Relaxed structures: I4/mmm TiGa3(001) on C2/m Ni3Sn4(100)

6 cells of TiGa3(001) on 4 of Ni3Sn4(100), with [110] along [001]; the film is strained by +1.6% and −2.0% in the plane and +0.3% along its normal. The learned potential PET-MAD placed the film on the substrate, for up to three pairs of terminations. DFT then relaxed up to 6 Å on each side of the interface, with the rest of the substrate held and the rest of the film rigid, and the same atoms of each slab alone.

The interface (54 Ga, 24 Ni, 32 Sn and 18 Ti atoms), relaxed in r2SCAN+rVV10:
128
Lattice="0 5.2005 0 -16.1625 0 0 0 0 38.4" pbc="T T F"
Sn -14.145 0.593 7.575
Sn -10.104 0.593 7.575
Sn -6.063 0.593 7.575
Sn -2.023 0.593 7.575
Sn -12.126 3.583 8.51
Sn -8.085 3.583 8.51
Sn -4.044 3.583 8.51
Sn -0.004 3.583 8.51
Ni -12.125 1.033 9.293
Ni -8.085 1.033 9.293
Ni -4.044 1.033 9.293
Ni -0.004 1.033 9.293
Ni -14.143 4.712 10.027
Ni -10.102 4.712 10.027
Ni -6.061 4.712 10.027
Ni -2.021 4.712 10.027
Sn -14.145 2.146 10.473
Sn -10.104 2.146 10.473
Sn -6.064 2.146 10.473
Sn -2.023 2.146 10.473
Sn -12.123 4.986 11.642
Sn -8.082 4.986 11.642
Sn -4.042 4.986 11.642
Sn -0.001 4.986 11.642
Ni -14.143 3.622 12.519
Ni -10.102 3.622 12.519
Ni -6.062 3.622 12.519
Ni -2.021 3.622 12.519
Sn -16.148 2.212 13.325
Sn -4.053 2.211 13.325
Sn -12.111 2.225 13.362
Sn -8.089 2.225 13.362
Sn -14.116 5.16 14.483
Sn -6.079 5.159 14.483
Sn -2.018 5.164 14.529
Sn -10.098 5.14 14.554
Ni -2.019 2.557 14.923
Ni -10.097 2.595 15.049
Ni -14.145 2.558 15.053
Ni -6.05 2.553 15.052
Ni -8.029 1.05 15.807
Ni -16.153 1.083 15.824
Ni -12.165 1.051 15.806
Ni -4.041 1.078 15.838
Sn -16.101 3.711 16.279
Sn -4.097 3.709 16.276
Sn -12.192 3.637 16.423
Sn -8 3.638 16.425
Sn -10.097 1.487 17.355
Sn -2.014 1.916 17.449
Sn -14.154 1.3 17.533
Sn -6.035 1.302 17.538
Ni -3.471 5.134 18.243
Ni -0.487 5.167 18.243
Ni -11.926 5.175 18.309
Ni -8.257 5.177 18.315
Ga -10.075 3.714 19.231
Ga -15.419 3.588 19.558
Ga -4.706 3.58 19.572
Ti -1.979 3.6 19.914
Ti -4.707 1.011 20.034
Ga -1.978 0.973 19.997
Ti -12.745 3.631 20.007
Ti -7.379 3.642 19.994
Ti -15.416 1.021 20.051
Ti -10.068 1.083 20.08
Ga -12.728 1.035 20.247
Ga -7.405 1.046 20.234
Ga -3.341 2.347 22.112
Ga -0.619 2.349 22.117
Ga -14.119 2.336 22.196
Ga -11.381 2.336 22.192
Ga -8.745 2.34 22.186
Ga -6.002 2.337 22.187
Ga -14.126 4.883 22.181
Ga -11.379 4.887 22.184
Ga -8.74 4.893 22.183
Ga -5.997 4.887 22.174
Ga -3.337 4.926 22.158
Ga -0.624 4.928 22.161
Ga -15.455 1.026 24.349
Ga -4.668 1.026 24.346
Ti -1.982 1.024 24.337
Ga -12.756 3.63 24.345
Ga -7.365 3.631 24.342
Ga -1.98 3.623 24.314
Ti -12.76 1.028 24.37
Ga -10.061 1.018 24.353
Ti -7.362 1.029 24.366
Ti -15.454 3.625 24.367
Ti -10.06 3.619 24.366
Ti -4.668 3.624 24.364
Ga -14.1 2.324 26.549
Ga -11.407 2.325 26.547
Ga -8.712 2.324 26.549
Ga -6.019 2.325 26.547
Ga -3.325 2.324 26.549
Ga -0.632 2.325 26.547
Ga -14.1 4.925 26.547
Ga -11.406 4.924 26.549
Ga -8.713 4.925 26.547
Ga -6.019 4.924 26.549
Ga -3.325 4.925 26.547
Ga -0.631 4.924 26.549
Ti -15.452 1.019 28.65
Ti -10.065 1.019 28.65
Ti -4.677 1.019 28.65
Ti -12.758 3.619 28.65
Ti -7.371 3.619 28.65
Ti -1.983 3.619 28.65
Ga -12.755 1.02 28.765
Ga -7.368 1.02 28.765
Ga -1.98 1.02 28.765
Ga -15.449 3.62 28.765
Ga -10.061 3.62 28.765
Ga -4.674 3.62 28.765
Ga -14.101 2.324 30.891
Ga -11.411 2.326 30.892
Ga -8.713 2.324 30.891
Ga -6.023 2.326 30.892
Ga -3.326 2.324 30.891
Ga -0.636 2.326 30.892
Ga -14.104 4.926 30.892
Ga -11.407 4.924 30.891
Ga -8.717 4.926 30.892
Ga -6.02 4.924 30.891
Ga -3.329 4.926 30.892
Ga -0.632 4.924 30.891

The strained slab of I4/mmm TiGa3(001) alone (54 Ga and 18 Ti atoms), relaxed in r2SCAN+rVV10:
72
Lattice="0 5.2005 0 -16.1625 0 0 0 0 25.6" pbc="T T F"
Ga -12.742 1.025 7.222
Ga -7.367 1.027 7.222
Ga -1.971 1.026 7.222
Ga -15.432 3.627 7.228
Ga -10.056 3.624 7.225
Ga -4.668 3.626 7.23
Ti -15.441 1.027 7.59
Ti -10.054 1.024 7.588
Ti -4.667 1.026 7.589
Ti -12.744 3.625 7.589
Ti -7.36 3.627 7.59
Ti -1.968 3.626 7.59
Ga -14.095 2.328 9.641
Ga -11.399 2.327 9.645
Ga -8.7 2.326 9.641
Ga -6.008 2.328 9.639
Ga -3.316 2.327 9.636
Ga -0.625 2.328 9.638
Ga -14.095 4.928 9.642
Ga -11.399 4.927 9.645
Ga -8.702 4.928 9.643
Ga -6.009 4.928 9.638
Ga -3.317 4.928 9.636
Ga -0.625 4.928 9.637
Ga -15.441 1.027 11.8
Ga -10.052 1.027 11.798
Ga -4.666 1.027 11.798
Ga -12.748 3.627 11.8
Ga -7.359 3.627 11.801
Ga -1.971 3.627 11.797
Ti -12.746 1.027 11.902
Ti -7.36 1.027 11.9
Ti -1.973 1.027 11.9
Ti -15.44 3.627 11.9
Ti -10.054 3.627 11.902
Ti -4.665 3.627 11.901
Ga -14.091 2.328 14.07
Ga -11.398 2.329 14.068
Ga -8.704 2.328 14.07
Ga -6.011 2.329 14.068
Ga -3.316 2.328 14.07
Ga -0.623 2.329 14.068
Ga -14.092 4.93 14.068
Ga -11.398 4.929 14.07
Ga -8.704 4.93 14.068
Ga -6.01 4.929 14.07
Ga -3.317 4.93 14.068
Ga -0.623 4.929 14.07
Ti -15.444 1.023 16.171
Ti -10.056 1.023 16.171
Ti -4.669 1.023 16.171
Ti -12.75 3.624 16.171
Ti -7.362 3.624 16.171
Ti -1.975 3.624 16.171
Ga -12.747 1.024 16.286
Ga -7.359 1.024 16.286
Ga -1.972 1.024 16.286
Ga -15.441 3.624 16.286
Ga -10.053 3.624 16.286
Ga -4.665 3.624 16.286
Ga -14.092 2.328 18.412
Ga -11.402 2.33 18.413
Ga -8.705 2.328 18.412
Ga -6.015 2.33 18.413
Ga -3.317 2.328 18.412
Ga -0.627 2.33 18.413
Ga -14.096 4.93 18.413
Ga -11.399 4.928 18.412
Ga -8.708 4.93 18.413
Ga -6.011 4.928 18.412
Ga -3.321 4.93 18.413
Ga -0.624 4.928 18.412

The interface (54 Ga, 24 Ni, 32 Sn and 18 Ti atoms), relaxed in r2SCAN+rVV10:
128
Lattice="0 5.2005 0 -16.1625 0 0 0 0 38.4" pbc="T T F"
Sn -14.145 0.593 7.47
Sn -10.104 0.593 7.47
Sn -6.063 0.593 7.47
Sn -2.023 0.593 7.47
Sn -12.126 3.583 8.405
Sn -8.085 3.583 8.405
Sn -4.044 3.583 8.405
Sn -0.004 3.583 8.405
Ni -12.125 1.033 9.188
Ni -8.085 1.033 9.188
Ni -4.044 1.033 9.188
Ni -0.004 1.033 9.188
Ni -14.143 4.712 9.921
Ni -10.102 4.712 9.921
Ni -6.061 4.712 9.921
Ni -2.021 4.712 9.921
Sn -14.145 2.146 10.368
Sn -10.104 2.146 10.368
Sn -6.064 2.146 10.368
Sn -2.023 2.146 10.368
Sn -12.123 4.986 11.537
Sn -8.082 4.986 11.537
Sn -4.042 4.986 11.537
Sn -0.001 4.986 11.537
Ni -14.143 3.622 12.414
Ni -10.102 3.622 12.414
Ni -6.062 3.622 12.414
Ni -2.021 3.622 12.414
Sn -16.133 2.227 13.258
Sn -12.152 2.227 13.258
Sn -8.066 2.224 13.25
Sn -4.058 2.224 13.25
Sn -6.061 5.136 14.377
Sn -14.142 5.155 14.421
Sn -10.119 5.158 14.4
Sn -2.003 5.157 14.4
Ni -10.121 2.605 14.854
Ni -2.002 2.605 14.854
Ni -14.143 2.596 15.038
Ni -6.061 2.557 15.04
Ni -16.134 1.085 15.738
Ni -12.151 1.085 15.738
Ni -8.063 1.052 15.664
Ni -4.06 1.052 15.664
Sn -8.045 3.672 16.294
Sn -4.077 3.672 16.294
Sn -16.128 3.739 16.37
Sn -12.157 3.738 16.369
Sn -10.078 1.591 17.162
Sn -2.044 1.591 17.162
Sn -6.061 1.146 17.391
Sn -14.142 1.324 17.415
Ni -8.368 0.036 18.189
Ni -3.753 0.035 18.189
Ni -11.618 5.188 18.394
Ni -0.506 5.187 18.395
Ga -9.953 3.8 19.463
Ga -2.17 3.8 19.466
Ga -15.436 3.829 19.781
Ga -12.846 3.83 19.782
Ga -15.491 1.305 19.932
Ga -12.792 1.306 19.933
Ga -10.012 1.255 19.858
Ga -7.372 1.326 19.949
Ga -4.748 1.326 19.949
Ga -2.108 1.255 19.858
Ga -7.34 3.898 19.851
Ga -4.782 3.898 19.851
Ti -14.141 2.6 21.859
Ti -8.785 2.606 21.902
Ti -3.335 2.606 21.902
Ga -14.141 5.19 21.948
Ti -11.413 5.185 21.904
Ti -0.707 5.185 21.904
Ti -6.06 0.016 22.001
Ga -11.446 2.607 21.979
Ga -0.673 2.607 21.979
Ga -8.738 5.18 21.963
Ga -3.382 5.18 21.963
Ga -6.06 2.62 22.112
Ga -15.49 1.293 24.117
Ga -12.791 1.293 24.117
Ga -10.098 1.302 24.111
Ga -7.42 1.294 24.143
Ga -4.699 1.294 24.143
Ga -2.021 1.302 24.111
Ga -15.49 3.904 24.118
Ga -12.792 3.904 24.118
Ga -10.099 3.907 24.125
Ga -7.419 3.916 24.146
Ga -4.7 3.916 24.146
Ga -2.02 3.907 24.125
Ti -14.142 0.001 26.275
Ti -8.754 0.001 26.275
Ti -3.367 0.001 26.275
Ti -11.448 2.601 26.275
Ti -6.061 2.601 26.275
Ti -0.673 2.601 26.275
Ga -11.447 0.001 26.385
Ga -6.06 0.001 26.385
Ga -0.672 0.001 26.385
Ga -14.141 2.601 26.385
Ga -8.754 2.601 26.385
Ga -3.366 2.601 26.385
Ga -15.482 1.3 28.5
Ga -12.787 1.304 28.499
Ga -10.094 1.3 28.5
Ga -7.399 1.304 28.499
Ga -4.707 1.3 28.5
Ga -2.012 1.304 28.499
Ga -15.48 3.904 28.499
Ga -12.788 3.901 28.5
Ga -10.093 3.904 28.499
Ga -7.4 3.901 28.5
Ga -4.705 3.904 28.499
Ga -2.013 3.901 28.5
Ti -14.14 2.592 30.606
Ti -8.752 2.592 30.606
Ti -3.365 2.592 30.606
Ti -11.446 5.192 30.606
Ti -6.059 5.192 30.606
Ti -0.671 5.192 30.606
Ga -11.444 2.591 30.994
Ga -6.057 2.591 30.994
Ga -0.669 2.591 30.994
Ga -14.138 5.191 30.994
Ga -8.751 5.191 30.994
Ga -3.363 5.191 30.994

The strained slab of I4/mmm TiGa3(001) alone (54 Ga and 18 Ti atoms), relaxed in r2SCAN+rVV10:
72
Lattice="0 5.2005 0 -16.1625 0 0 0 0 25.6" pbc="T T F"
Ga -15.488 1.333 7.196
Ga -12.794 1.332 7.197
Ga -10.1 1.333 7.196
Ga -7.406 1.332 7.197
Ga -4.713 1.332 7.196
Ga -2.019 1.332 7.196
Ga -15.487 3.933 7.196
Ga -12.793 3.932 7.196
Ga -10.099 3.933 7.197
Ga -7.406 3.933 7.196
Ga -4.712 3.933 7.196
Ga -2.018 3.932 7.196
Ti -11.447 0.032 9.339
Ti -6.059 0.032 9.339
Ti -0.672 0.032 9.339
Ti -14.141 2.632 9.339
Ti -8.753 2.632 9.339
Ti -3.366 2.632 9.339
Ga -14.141 0.032 9.365
Ga -8.753 0.032 9.365
Ga -3.366 0.032 9.364
Ga -11.447 2.632 9.365
Ga -6.059 2.632 9.364
Ga -0.672 2.632 9.364
Ga -15.488 1.332 11.524
Ga -12.794 1.332 11.524
Ga -10.1 1.332 11.524
Ga -7.406 1.332 11.524
Ga -4.713 1.332 11.524
Ga -2.019 1.332 11.524
Ga -15.488 3.932 11.524
Ga -12.794 3.932 11.524
Ga -10.1 3.932 11.524
Ga -7.406 3.932 11.524
Ga -4.712 3.932 11.524
Ga -2.019 3.932 11.524
Ti -14.142 0.032 13.68
Ti -8.754 0.032 13.68
Ti -3.367 0.032 13.68
Ti -11.448 2.632 13.68
Ti -6.061 2.632 13.68
Ti -0.673 2.632 13.68
Ga -11.447 0.032 13.79
Ga -6.06 0.032 13.79
Ga -0.672 0.032 13.79
Ga -14.141 2.632 13.79
Ga -8.753 2.632 13.79
Ga -3.366 2.632 13.79
Ga -15.481 1.331 15.905
Ga -12.787 1.334 15.904
Ga -10.094 1.331 15.905
Ga -7.399 1.334 15.904
Ga -4.707 1.331 15.905
Ga -2.012 1.334 15.904
Ga -15.48 3.935 15.904
Ga -12.788 3.931 15.905
Ga -10.093 3.935 15.904
Ga -7.4 3.931 15.905
Ga -4.705 3.935 15.904
Ga -2.013 3.931 15.905
Ti -11.446 0.022 18.011
Ti -6.059 0.022 18.011
Ti -0.671 0.022 18.011
Ti -14.14 2.623 18.011
Ti -8.752 2.623 18.011
Ti -3.365 2.623 18.011
Ga -14.138 0.021 18.399
Ga -8.751 0.021 18.399
Ga -3.363 0.021 18.399
Ga -11.444 2.621 18.399
Ga -6.057 2.621 18.399
Ga -0.669 2.621 18.399

The interface (54 Ga, 24 Ni, 32 Sn and 18 Ti atoms), relaxed in r2SCAN+rVV10:
128
Lattice="0 5.2005 0 -16.1625 0 0 0 0 38.4" pbc="T T F"
Sn -14.144 3.26 7.574
Sn -10.103 3.26 7.574
Sn -6.062 3.26 7.574
Sn -2.022 3.26 7.574
Ni -12.124 2.052 8.491
Ni -8.083 2.052 8.491
Ni -4.043 2.052 8.491
Ni -0.002 2.052 8.491
Sn -14.142 0.588 9.156
Sn -10.102 0.588 9.156
Sn -6.061 0.588 9.156
Sn -2.021 0.588 9.156
Sn -12.123 3.597 10.371
Sn -8.082 3.597 10.371
Sn -4.042 3.597 10.371
Sn -0.001 3.597 10.371
Ni -12.124 0.982 10.916
Ni -8.083 0.982 10.916
Ni -4.043 0.982 10.916
Ni -0.002 0.982 10.916
Ni -14.143 4.711 11.685
Ni -10.102 4.711 11.685
Ni -6.062 4.711 11.685
Ni -2.021 4.711 11.685
Sn -14.145 2.104 12.2
Sn -10.105 2.104 12.2
Sn -6.064 2.104 12.2
Sn -2.023 2.104 12.2
Sn -12.108 4.985 13.355
Sn -8.091 4.985 13.362
Sn -4.034 4.985 13.362
Sn -0.018 4.985 13.355
Ni -14.144 3.624 14.18
Ni -6.062 3.601 14.193
Ni -10.097 3.643 14.271
Ni -2.029 3.642 14.271
Sn -12.091 2.186 14.971
Sn -8.121 2.19 14.999
Sn -4.005 2.189 15.001
Sn -0.036 2.185 14.971
Sn -14.145 5.149 16.207
Sn -6.064 5.151 16.158
Ni -14.145 2.47 16.495
Sn -10.074 5.177 16.453
Sn -2.052 5.175 16.451
Ni -6.064 2.443 16.563
Ni -10.117 2.507 16.69
Ni -2.01 2.506 16.692
Ni -16.007 0.953 17.771
Ni -12.282 0.954 17.771
Sn -16.086 3.55 17.807
Sn -7.947 3.494 17.845
Sn -4.18 3.497 17.846
Sn -12.203 3.551 17.807
Ni -7.868 0.884 17.875
Ni -4.25 0.887 17.859
Ga -14.148 2.015 19.229
Ga -6.068 5.03 19.571
Ti -6.069 2.357 19.9
Ti -14.15 4.713 19.902
Ga -8.798 2.162 19.995
Ga -3.343 2.162 19.998
Ga -11.441 4.928 19.997
Ga -0.699 4.929 19.993
Ti -11.418 2.265 20.121
Ti -0.724 2.266 20.118
Ti -8.794 4.827 20.135
Ti -3.347 4.827 20.139
Ga -15.481 0.936 22.139
Ga -12.824 0.936 22.14
Ga -15.486 3.51 22.137
Ga -12.818 3.51 22.138
Ga -7.398 0.934 22.164
Ga -4.744 0.934 22.165
Ga -10.115 3.539 22.247
Ga -7.4 3.549 22.151
Ga -4.741 3.549 22.152
Ga -2.026 3.539 22.247
Ga -10.115 0.939 22.265
Ga -2.027 0.938 22.265
Ga -6.071 2.249 24.31
Ga -14.152 4.816 24.284
Ti -14.152 2.217 24.371
Ga -11.466 2.233 24.363
Ti -8.754 2.238 24.399
Ti -3.387 2.238 24.399
Ga -0.675 2.233 24.361
Ti -11.473 4.832 24.399
Ga -8.762 4.836 24.37
Ti -6.071 4.848 24.374
Ga -3.379 4.836 24.371
Ti -0.668 4.832 24.399
Ga -15.497 0.936 26.569
Ga -12.803 0.935 26.571
Ga -10.11 0.936 26.569
Ga -7.415 0.935 26.571
Ga -4.722 0.936 26.569
Ga -2.028 0.935 26.571
Ga -15.497 3.536 26.571
Ga -12.804 3.537 26.569
Ga -10.109 3.536 26.571
Ga -7.416 3.537 26.569
Ga -4.722 3.536 26.571
Ga -2.029 3.537 26.569
Ti -11.461 2.231 28.672
Ti -6.074 2.231 28.672
Ti -0.686 2.231 28.672
Ti -14.155 4.831 28.672
Ti -8.768 4.831 28.672
Ti -3.38 4.831 28.672
Ga -14.152 2.231 28.787
Ga -8.765 2.231 28.787
Ga -3.377 2.231 28.787
Ga -11.458 4.832 28.787
Ga -6.071 4.832 28.787
Ga -0.683 4.832 28.787
Ga -15.501 0.937 30.913
Ga -12.804 0.935 30.912
Ga -10.114 0.937 30.913
Ga -7.417 0.935 30.912
Ga -4.726 0.937 30.913
Ga -2.029 0.935 30.912
Ga -15.498 3.535 30.912
Ga -12.808 3.537 30.913
Ga -10.11 3.535 30.912
Ga -7.42 3.537 30.913
Ga -4.723 3.535 30.912
Ga -2.033 3.537 30.913
